Relaxed surfaces of Sr8BaMo3O18 (P1)

Miller indices refer to the conventional cell with roughly a = 10.1 Å, b = 10.2 Å, c = 10.2 Å, alpha = 80.6°, beta = 71.5°, gamma = 60.5°. A slab's termination, or an adsorbate's site, needn't be the most stable one. Unless it was free, the lattice is the bulk crystal's, which may come from another functional.

A (001) slab (4 Ba, 12 Mo, 72 O and 32 Sr atoms), relaxed in r2SCAN with the first 48 atoms held:
120
Lattice="10.1544 0 0 0.2754 17.6491 0 0 0 25.4559" pbc="T T F"
Sr 3.23 0.416 9.916
Sr 8.445 9.24 9.916
O 0.891 1.773 10.023
O 1.355 7.52 9.97
O 6.106 10.597 10.023
O 6.57 16.344 9.97
O 0.757 4.98 10.224
O 6.028 7.842 10.162
O 5.972 13.805 10.224
O 1.089 16.667 10.162
O 8.729 0.449 10.261
O 6.017 4.692 10.339
O 8.862 6.745 10.308
O 3.789 9.274 10.261
O 1.078 13.516 10.339
O 3.923 15.57 10.308
Ba 8.621 3.574 10.501
Sr 3.695 6.578 10.457
Ba 3.681 12.399 10.501
Sr 8.91 15.402 10.457
O 4.541 2.467 10.819
O 9.756 11.292 10.819
Sr 6.451 0.823 11.111
Sr 1.511 9.648 11.111
Sr 2.247 3.197 11.661
Sr 7.462 12.021 11.661
Sr 7.133 6.83 12.029
Sr 2.193 15.654 12.029
O 2.285 0.481 12.373
Sr 0.366 6.483 12.408
O 7.5 9.306 12.373
Sr 5.581 15.308 12.408
O 3.445 5.188 12.456
O 8.66 14.013 12.456
Sr 9.904 0.599 12.629
O 7.65 2.192 12.603
Sr 4.965 9.423 12.629
O 2.71 11.017 12.603
Sr 5.425 3.743 12.765
O 8.094 4.8 12.834
O 2.793 7.771 12.821
Sr 0.485 12.567 12.765
O 3.154 13.624 12.834
O 8.008 16.595 12.821
O 4.947 0.134 12.866
O 0.09 3.239 12.935
O 10.162 8.959 12.866
O 5.305 12.063 12.935
Sr 2.827 12.127 7.107
Sr 9.003 14.496 7.05
Sr 7.732 3.284 7.153
O 0.839 13.318 7.552
O 6.669 14.781 7.63
O 5.732 4.389 7.664
O 1.377 5.995 7.681
O 9.283 1.549 7.77
O 4.383 10.484 7.785
Ba 1.711 3.419 7.925
Sr 2.048 8.5 7.927
O 1.509 0.14 7.969
O 6.758 9.072 7.995
Ba 6.7 11.945 8.027
O 4.336 7.706 8.129
O 9.731 7.866 8.137
O 9.48 16.45 8.097
O 4.799 16.652 8.118
Sr 7.284 17.587 8.063
O 3.998 2.22 8.209
O 8.984 5.003 8.164
O 9.235 11.085 8.204
O 4.117 13.833 8.151
Sr 6.853 6.467 8.427
Sr 2.068 15.33 8.479
Mo 5.17 9.154 8.95
O 1.668 11.105 8.923
Mo 0.028 0.447 9.003
O 6.633 2.218 8.966
Mo 10.25 6.299 8.962
Mo 5.375 15.126 8.953
Mo 4.994 3.465 9.141
O 8.77 13.391 9.131
Mo 10.265 12.217 9.205
O 3.459 4.451 9.38
O 5.172 7.101 13.486
O 0.311 15.841 13.546
O 8.708 11.205 13.828
O 3.548 2.44 13.931
Mo 3.384 0.444 13.97
Mo 8.526 3.448 14.037
Mo 3.344 6.373 14.009
Mo 8.637 9.35 13.996
Mo 8.609 15.148 14.043
O 8.473 7.275 14.146
Mo 3.678 12.269 14.069
O 6.843 14.305 14.242
O 3.622 16.167 14.193
O 1.649 5.454 14.272
Sr 7.02 0.642 14.473
Sr 1.931 9.628 14.577
O 9.192 1.828 14.753
O 4.214 10.659 14.816
O 1.962 12.281 14.818
O 6.818 3.238 14.88
Sr 1.253 3.031 14.981
Sr 6.673 11.915 15.029
O 2.011 0.655 15.139
O 4.442 5.269 15.144
O 7.077 9.407 15.072
O 9.59 14.004 15.066
Sr 1.719 14.756 15.207
O 9.309 4.469 15.357
Sr 6.403 7.089 15.381
O 2.742 7.435 15.429
O 4.399 13.4 15.362
O 4.76 0.536 15.518
O 9.827 9.16 15.459
O 7.974 16.202 15.465
Sr 0.172 6.764 15.652
Sr 5.528 15.644 15.711
Sr 4.753 2.942 15.906

A (001) slab (4 Ba, 12 Mo, 72 O and 32 Sr atoms), relaxed in r2SCAN with the first 35 atoms held:
120
Lattice="10.1544 0 0 0.2754 17.6491 0 0 0 25.4559" pbc="T T F"
Sr 2.827 12.127 7.107
Sr 9.003 14.496 7.05
Sr 7.732 3.284 7.153
O 0.839 13.318 7.552
O 6.669 14.781 7.63
O 5.732 4.389 7.664
O 1.377 5.995 7.681
O 9.283 1.549 7.77
O 4.383 10.484 7.785
Ba 1.711 3.419 7.925
Sr 2.048 8.5 7.927
O 1.509 0.14 7.969
O 6.758 9.072 7.995
Ba 6.7 11.945 8.027
O 4.336 7.706 8.129
O 9.731 7.866 8.137
O 9.48 16.45 8.097
O 4.799 16.652 8.118
Sr 7.284 17.587 8.063
O 3.998 2.22 8.209
O 8.984 5.003 8.164
O 9.235 11.085 8.204
O 4.117 13.833 8.151
Sr 6.853 6.467 8.427
Sr 2.068 15.33 8.479
Mo 5.17 9.154 8.95
O 1.668 11.105 8.923
Mo 0.028 0.447 9.003
O 6.633 2.218 8.966
Mo 10.25 6.299 8.962
Mo 5.375 15.126 8.953
Mo 4.994 3.465 9.141
O 8.77 13.391 9.131
Mo 10.265 12.217 9.205
O 3.459 4.451 9.38
Sr 3.306 0.443 9.663
Sr 8.501 9.166 9.753
O 0.894 1.846 9.936
O 1.338 7.464 10.027
O 6.563 16.282 10.03
O 0.735 4.901 10.114
O 3.645 9.312 10.131
O 6.042 10.642 10.058
O 5.993 13.689 10.089
O 8.696 0.432 10.203
O 5.955 4.743 10.328
O 8.782 6.654 10.274
O 5.97 7.963 10.3
O 1.081 13.528 10.301
O 3.926 15.458 10.288
O 1.134 16.799 10.29
Ba 8.577 3.669 10.59
Sr 3.757 6.618 10.582
Ba 3.673 12.496 10.59
Sr 9.12 15.452 10.615
O 4.582 2.404 10.782
O 9.791 11.274 10.773
Sr 1.454 9.573 11.294
Sr 6.376 0.772 11.404
Sr 2.254 3.304 11.405
Sr 7.475 11.918 11.583
Sr 0.586 6.302 12.242
Sr 4.796 9.669 12.241
Sr 5.943 14.963 12.242
Sr 2.557 15.986 12.189
Sr 7.347 7.131 12.282
Sr 9.906 0.838 12.461
O 3.014 5.235 12.531
O 8.279 13.997 12.488
O 9.55 8.615 12.592
O 2.684 11.174 12.647
O 2.344 0.888 12.705
O 7.74 2.224 12.667
O 0.155 3.55 12.808
Sr 5.502 4.111 12.761
Sr 0.612 12.79 12.766
O 8.191 16.733 12.786
O 7.984 4.858 12.941
O 2.694 7.949 12.882
O 5.401 12.395 12.915
O 7.031 9.517 13.016
O 0.422 15.372 13.085
O 3.308 13.946 13.233
O 4.972 17.039 13.2
O 5.079 6.874 13.341
O 9.071 11.213 13.534
O 4.754 1.989 13.674
Mo 8.803 15.334 13.991
Mo 3.519 0.678 14.117
Mo 8.577 3.509 14.12
Mo 3.383 6.521 14.133
Mo 8.714 9.509 14.121
Mo 3.939 12.426 14.245
O 9.402 1.944 14.643
O 1.52 6.231 14.572
O 7.048 15.054 14.612
Sr 7.239 0.64 14.695
O 7.983 7.669 14.659
Sr 2.207 9.713 14.693
O 4.445 10.662 14.673
Sr 1.534 3.762 14.758
O 2.977 16.729 14.837
Sr 7.349 12.51 14.894
O 9.476 13.82 14.916
O 6.997 3.268 15.037
O 3.899 4.927 14.991
O 2.269 12.377 15.042
Sr 5.88 8.637 15.224
O 9.345 16.496 15.25
O 10.141 9.143 15.253
Sr 1.469 14.855 15.284
O 2.77 1.777 15.385
O 9.447 4.539 15.364
O 3.598 7.729 15.492
O 7.655 10.199 15.535
O 4.865 13.279 15.536
Sr 5.056 15.808 15.607
O 5.125 0.442 15.837
Sr 9.757 6.862 15.845
Sr 4.862 2.809 16.036

A (001) slab (4 Ba, 12 Mo, 72 O and 32 Sr atoms), relaxed in r2SCAN with the first 35 atoms held:
120
Lattice="10.1544 0 0 0.2754 17.6491 0 0 0 25.4559" pbc="T T F"
Sr 4.753 2.942 7.05
Sr 5.528 15.644 7.245
Sr 0.172 6.764 7.304
O 4.76 0.536 7.438
O 2.742 7.435 7.527
O 9.827 9.16 7.496
O 7.974 16.202 7.491
O 9.309 4.469 7.599
Sr 6.403 7.089 7.575
O 4.399 13.4 7.594
Sr 1.719 14.756 7.749
O 2.011 0.655 7.817
O 4.442 5.269 7.811
O 7.077 9.407 7.884
Sr 6.673 11.915 7.927
O 9.59 14.004 7.89
Sr 1.253 3.031 7.975
O 6.818 3.238 8.076
O 4.214 10.659 8.14
O 1.962 12.281 8.138
O 9.192 1.828 8.203
Sr 1.931 9.628 8.379
Sr 7.02 0.642 8.483
O 1.649 5.454 8.684
O 6.843 14.305 8.714
O 8.473 7.275 8.809
O 3.622 16.167 8.763
Mo 8.526 3.448 8.919
Mo 3.344 6.373 8.947
Mo 3.678 12.269 8.887
Mo 8.609 15.148 8.913
Mo 3.384 0.444 8.986
O 3.548 2.44 9.025
Mo 8.637 9.35 8.96
O 8.708 11.205 9.128
O 5.13 7.166 9.463
O 0.34 15.729 9.512
O 4.998 0.04 10.029
O 5.316 12.078 10.037
O 0.05 3.254 10.076
O 7.978 4.731 10.13
O 10.176 8.92 10.06
Sr 0.454 12.602 10.114
O 3.129 13.645 10.109
O 8.117 16.615 10.141
O 2.703 7.728 10.169
O 7.652 2.15 10.346
Sr 5.477 3.776 10.288
O 2.705 11.017 10.303
Sr 9.894 0.569 10.366
O 3.46 5.178 10.475
Sr 4.96 9.471 10.468
O 8.573 13.988 10.5
O 2.352 0.548 10.559
O 7.559 9.273 10.593
Sr 0.361 6.431 10.724
Sr 5.701 15.139 10.746
Sr 7.099 6.842 10.909
Sr 2.308 15.717 10.949
Sr 7.42 11.987 11.345
Sr 2.274 3.226 11.367
Sr 6.477 0.723 11.787
Sr 1.51 9.609 11.782
O 4.605 2.338 12.187
O 9.755 11.263 12.195
Ba 8.657 3.487 12.419
Sr 3.603 6.636 12.438
Ba 3.73 12.302 12.406
Sr 9.035 15.478 12.358
O 6.044 4.669 12.621
O 8.748 6.662 12.66
O 5.826 7.894 12.655
O 3.716 9.437 12.733
O 1.094 13.49 12.663
O 3.943 15.51 12.739
O 1.056 16.796 12.683
O 8.744 0.495 12.805
O 0.684 4.939 12.824
O 1.263 7.495 12.935
O 5.961 13.687 12.864
O 6.661 16.171 12.948
O 6.115 10.648 12.974
Sr 8.356 9.181 13.113
O 0.99 1.869 13.168
Sr 3.305 0.413 13.277
O 3.473 4.409 13.471
Mo 5.016 3.421 13.801
Mo 10.239 12.194 13.762
O 8.79 13.417 13.787
Mo 0.08 0.463 14.027
O 6.635 2.196 13.996
Mo 10.153 6.269 14.046
Mo 5.095 9.175 14.027
O 1.643 11.072 14.078
Mo 5.386 15.071 14.075
Sr 6.735 6.401 14.405
Sr 1.962 15.227 14.371
O 3.997 2.264 14.828
O 8.925 5.013 14.848
O 4.218 7.73 14.771
O 9.657 7.867 14.809
O 9.192 11.103 14.81
O 9.554 16.406 14.826
O 4.994 16.699 14.836
Sr 7.376 17.546 14.827
O 6.692 8.939 14.919
O 4.082 13.861 14.873
Sr 1.923 8.56 14.975
Ba 6.71 11.964 14.98
O 1.81 17.638 15.027
Ba 1.772 3.516 15.107
O 4.408 10.498 15.211
O 9.308 1.507 15.287
O 5.717 4.368 15.286
O 1.331 6.054 15.288
O 0.819 13.294 15.443
O 6.647 14.694 15.413
Sr 7.706 3.25 15.825
Sr 2.8 12.135 15.87
Sr 9.006 14.484 15.893

A (001) slab with H added as an adsorbate (4 Ba, 1 H, 12 Mo, 72 O and 32 Sr atoms), relaxed in r2SCAN with the first 35 atoms held:
121
Lattice="10.1544 0 0 0.2754 17.6491 0 0 0 25.4559" pbc="T T F"
Sr 2.827 12.127 7.107
Sr 9.003 14.496 7.05
Sr 7.732 3.284 7.153
O 0.839 13.318 7.552
O 6.669 14.781 7.63
O 5.732 4.389 7.664
O 1.377 5.995 7.681
O 9.283 1.549 7.77
O 4.383 10.484 7.785
Ba 1.711 3.419 7.925
Sr 2.048 8.5 7.927
O 1.509 0.14 7.969
O 6.758 9.072 7.995
Ba 6.7 11.945 8.027
O 4.336 7.706 8.129
O 9.731 7.866 8.137
O 9.48 16.45 8.097
O 4.799 16.652 8.118
Sr 7.284 17.587 8.063
O 3.998 2.22 8.209
O 8.984 5.003 8.164
O 9.235 11.085 8.204
O 4.117 13.833 8.151
Sr 6.853 6.467 8.427
Sr 2.068 15.33 8.479
Mo 5.17 9.154 8.95
O 1.668 11.105 8.923
Mo 0.028 0.447 9.003
O 6.633 2.218 8.966
Mo 10.25 6.299 8.962
Mo 5.375 15.126 8.953
Mo 4.994 3.465 9.141
O 8.77 13.391 9.131
Mo 10.265 12.217 9.205
O 3.459 4.451 9.38
Sr 3.276 0.438 9.661
Sr 8.504 9.181 9.701
O 0.919 1.87 9.972
O 1.339 7.465 10.037
O 6.567 16.269 10.046
O 0.74 4.903 10.12
O 6.074 10.618 10.089
O 6 13.666 10.096
O 8.695 0.441 10.233
O 3.659 9.31 10.153
O 5.963 4.755 10.345
O 8.788 6.664 10.295
O 5.969 7.943 10.322
O 1.07 13.506 10.336
O 3.941 15.444 10.311
O 1.176 16.8 10.352
Ba 8.607 3.613 10.556
Sr 3.751 6.618 10.552
Ba 3.667 12.53 10.576
Sr 9.148 15.477 10.598
O 4.589 2.41 10.8
O 9.778 11.255 10.79
Sr 1.512 9.605 11.22
Sr 6.394 0.763 11.385
Sr 2.263 3.29 11.398
Sr 7.474 12.036 11.467
Sr 0.601 6.231 12.222
Sr 7.256 7.017 12.198
Sr 4.818 9.717 12.235
Sr 5.926 14.98 12.233
Sr 2.55 15.98 12.204
Sr 9.928 0.829 12.414
O 3.024 5.248 12.544
O 9.609 8.604 12.506
O 8.296 14.008 12.486
O 7.735 2.232 12.678
Sr 5.51 4.043 12.744
O 2.694 11.155 12.667
O 2.334 0.9 12.773
O 0.164 3.58 12.817
Sr 0.584 12.777 12.795
O 8.201 16.728 12.814
O 7.988 4.856 12.94
O 2.687 7.949 12.9
O 5.435 12.343 12.919
O 0.434 15.343 13.143
O 7.03 9.493 13.171
O 3.334 13.887 13.154
O 4.956 17.025 13.242
O 5.089 6.879 13.391
O 9.006 11.137 13.598
O 4.76 1.966 13.718
Mo 8.781 9.363 13.924
Mo 8.784 15.311 14
Mo 8.585 3.5 14.114
Mo 3.383 6.507 14.132
Mo 3.514 0.663 14.161
Mo 3.903 12.419 14.218
O 9.426 1.944 14.629
O 1.5 6.232 14.584
O 8.021 7.69 14.64
O 7.024 15.025 14.603
Sr 7.257 0.636 14.709
Sr 2.212 9.687 14.692
O 4.443 10.647 14.686
Sr 1.53 3.731 14.775
Sr 7.259 12.501 14.843
O 9.436 13.78 14.924
O 2.979 16.71 14.891
O 7.013 3.265 15.05
O 3.877 4.922 15.01
O 2.243 12.38 15.027
Sr 5.85 8.633 15.256
O 10.058 9.182 15.269
O 9.331 16.449 15.293
O 2.785 1.764 15.444
O 9.442 4.536 15.381
Sr 1.39 14.905 15.355
O 3.586 7.721 15.509
O 4.825 13.282 15.506
Sr 5.069 15.808 15.648
O 5.164 0.433 15.891
Sr 9.79 6.823 15.868
O 7.583 10.254 15.886
Sr 4.88 2.797 16.059
H 8.376 10.168 16.42

A (001) slab with H added as an adsorbate (4 Ba, 1 H, 12 Mo, 72 O and 32 Sr atoms, net moment 1 μB), relaxed in r2SCAN with the first 35 atoms held:
121
Lattice="10.1544 0 0 0.2754 17.6491 0 0 0 25.4559" pbc="T T F"
Sr 2.827 12.127 7.107
Sr 9.003 14.496 7.05
Sr 7.732 3.284 7.153
O 0.839 13.318 7.552
O 6.669 14.781 7.63
O 5.732 4.389 7.664
O 1.377 5.995 7.681
O 9.283 1.549 7.77
O 4.383 10.484 7.785
Ba 1.711 3.419 7.925
Sr 2.048 8.5 7.927
O 1.509 0.14 7.969
O 6.758 9.072 7.995
Ba 6.7 11.945 8.027
O 4.336 7.706 8.129
O 9.731 7.866 8.137
O 9.48 16.45 8.097
O 4.799 16.652 8.118
Sr 7.284 17.587 8.063
O 3.998 2.22 8.209
O 8.984 5.003 8.164
O 9.235 11.085 8.204
O 4.117 13.833 8.151
Sr 6.853 6.467 8.427
Sr 2.068 15.33 8.479
Mo 5.17 9.154 8.95
O 1.668 11.105 8.923
Mo 0.028 0.447 9.003
O 6.633 2.218 8.966
Mo 10.25 6.299 8.962
Mo 5.375 15.126 8.953
Mo 4.994 3.465 9.141
O 8.77 13.391 9.131
Mo 10.265 12.217 9.205
O 3.459 4.451 9.38
Sr 3.294 0.451 9.722
Sr 8.505 9.168 9.751
O 0.885 1.852 9.936
O 1.332 7.487 10.025
O 6.582 16.265 10.019
O 0.74 4.923 10.127
O 3.64 9.333 10.129
O 6.036 10.65 10.064
O 5.994 13.682 10.097
O 8.69 0.426 10.197
O 5.952 4.765 10.325
O 8.774 6.658 10.278
O 5.959 7.973 10.301
O 1.093 13.514 10.303
O 3.933 15.437 10.296
O 1.112 16.778 10.264
Ba 3.694 12.428 10.52
Ba 8.57 3.702 10.607
Sr 3.741 6.616 10.572
Sr 9.12 15.453 10.593
O 4.619 2.422 10.801
O 9.767 11.285 10.775
Sr 6.439 0.775 11.304
Sr 1.444 9.602 11.287
Sr 2.297 3.249 11.489
Sr 7.441 11.91 11.615
Sr 0.585 6.347 12.23
Sr 5.913 15.013 12.201
Sr 2.541 16.04 12.167
Sr 7.321 7.152 12.285
Sr 4.743 9.643 12.268
Sr 9.926 0.877 12.437
O 8.264 14.01 12.502
O 2.227 0.852 12.559
O 2.99 5.307 12.562
O 9.496 8.651 12.574
O 2.659 11.29 12.612
O 7.649 2.226 12.687
Sr 5.485 4.103 12.75
Sr 0.572 12.788 12.749
O 0.075 3.572 12.808
O 8.2 16.743 12.769
O 2.64 8.062 12.886
O 4.895 17.24 12.94
O 7.931 4.879 12.969
O 6.989 9.562 13.04
O 5.361 12.496 12.95
O 0.427 15.333 13.058
O 5.037 6.984 13.322
O 9.051 11.237 13.549
O 3.6 14.332 13.639
O 3.925 2.517 13.807
Mo 8.794 15.336 13.955
Mo 3.526 0.708 14.055
Mo 8.564 3.54 14.137
Mo 3.355 6.61 14.146
Mo 8.693 9.521 14.124
Mo 4.029 12.531 14.351
O 9.389 1.968 14.647
O 1.497 6.278 14.564
O 7.035 15.126 14.607
Sr 7.337 0.635 14.705
Sr 1.599 3.793 14.696
O 7.97 7.698 14.663
Sr 2.186 9.832 14.675
O 4.448 10.744 14.708
O 9.465 13.845 14.933
O 2.855 16.966 14.896
O 6.947 3.242 15.021
O 2.302 12.506 15.003
Sr 7.404 12.532 14.967
O 3.915 5.119 15.096
Sr 5.862 8.68 15.244
O 10.139 9.168 15.233
O 9.398 16.5 15.209
Sr 1.431 14.951 15.267
O 9.425 4.561 15.375
Sr 4.927 15.747 15.394
O 5.036 0.551 15.476
O 3.546 7.868 15.469
O 7.655 10.217 15.56
O 4.985 13.231 15.706
Sr 9.761 6.89 15.847
O 2.516 1.934 15.952
Sr 4.763 2.911 16.037
H 1.99 1.22 16.314

A (001) slab with H added as an adsorbate (4 Ba, 1 H, 12 Mo, 72 O and 32 Sr atoms, net moment 1 μB), relaxed in r2SCAN with the first 35 atoms held:
121
Lattice="10.1544 0 0 0.2754 17.6491 0 0 0 25.4559" pbc="T T F"
Sr 4.753 2.942 7.05
Sr 5.528 15.644 7.245
Sr 0.172 6.764 7.304
O 4.76 0.536 7.438
O 2.742 7.435 7.527
O 9.827 9.16 7.496
O 7.974 16.202 7.491
O 9.309 4.469 7.599
Sr 6.403 7.089 7.575
O 4.399 13.4 7.594
Sr 1.719 14.756 7.749
O 2.011 0.655 7.817
O 4.442 5.269 7.811
O 7.077 9.407 7.884
Sr 6.673 11.915 7.927
O 9.59 14.004 7.89
Sr 1.253 3.031 7.975
O 6.818 3.238 8.076
O 4.214 10.659 8.14
O 1.962 12.281 8.138
O 9.192 1.828 8.203
Sr 1.931 9.628 8.379
Sr 7.02 0.642 8.483
O 1.649 5.454 8.684
O 6.843 14.305 8.714
O 8.473 7.275 8.809
O 3.622 16.167 8.763
Mo 8.526 3.448 8.919
Mo 3.344 6.373 8.947
Mo 3.678 12.269 8.887
Mo 8.609 15.148 8.913
Mo 3.384 0.444 8.986
O 3.548 2.44 9.025
Mo 8.637 9.35 8.96
O 8.708 11.205 9.128
O 5.134 7.155 9.472
O 0.338 15.74 9.504
O 5.001 0.048 10.028
O 5.318 12.068 10.04
O 0.053 3.257 10.077
O 7.989 4.734 10.134
O 10.169 8.906 10.063
Sr 0.448 12.588 10.115
O 3.152 13.648 10.107
O 8.114 16.616 10.145
O 2.711 7.729 10.163
O 7.654 2.157 10.346
Sr 5.477 3.784 10.286
O 2.7 11.014 10.313
Sr 9.894 0.572 10.371
O 3.45 5.172 10.47
Sr 4.945 9.474 10.469
O 8.577 13.999 10.508
O 2.354 0.545 10.562
O 7.546 9.28 10.584
Sr 0.374 6.422 10.725
Sr 5.701 15.156 10.736
Sr 7.108 6.845 10.899
Sr 2.293 15.7 10.962
Sr 2.273 3.223 11.36
Sr 7.442 12.001 11.36
Sr 6.477 0.736 11.788
Sr 1.466 9.622 11.802
O 4.602 2.35 12.182
O 9.751 11.277 12.188
Ba 8.652 3.498 12.428
Sr 3.639 6.639 12.407
Ba 3.756 12.315 12.386
Sr 9.031 15.481 12.379
O 6.029 4.697 12.613
O 5.837 7.942 12.621
O 1.161 13.573 12.593
O 8.743 6.719 12.671
O 3.966 15.513 12.722
O 1.059 16.809 12.698
O 8.738 0.5 12.803
O 3.665 9.424 12.77
O 5.988 13.702 12.847
O 0.65 4.951 12.863
O 1.302 7.456 12.915
O 6.06 10.665 12.974
O 6.672 16.191 12.954
Sr 8.317 9.216 13.05
O 0.973 1.883 13.155
Sr 3.294 0.436 13.259
O 3.462 4.423 13.457
Mo 0.196 12.329 13.717
Mo 5.003 3.434 13.8
O 8.794 13.336 13.853
Mo 0.07 0.477 14.031
O 6.627 2.219 13.994
Mo 10.154 6.338 14.04
Mo 5.106 9.182 14.014
Mo 5.407 15.088 14.062
O 1.517 11.034 14.187
Sr 6.707 6.421 14.396
Sr 2.035 15.292 14.407
O 4.293 7.679 14.743
O 3.98 2.281 14.818
O 9.729 8.001 14.761
O 9.549 16.425 14.835
O 4.962 16.7 14.831
Sr 7.373 17.561 14.842
O 8.894 5.104 14.861
O 6.696 8.969 14.916
O 4.134 13.837 14.867
O 1.531 0.039 15.038
Sr 2.035 8.543 14.957
O 9.032 11.067 15.029
Ba 6.614 11.998 15.017
Ba 1.747 3.553 15.088
O 4.347 10.451 15.227
O 9.292 1.538 15.277
O 5.7 4.382 15.281
O 1.288 6.091 15.323
H 9.392 10.238 15.364
O 6.679 14.737 15.398
O 0.91 13.414 15.461
Sr 7.709 3.297 15.815
Sr 2.795 12.153 15.903
Sr 9.043 14.478 15.926
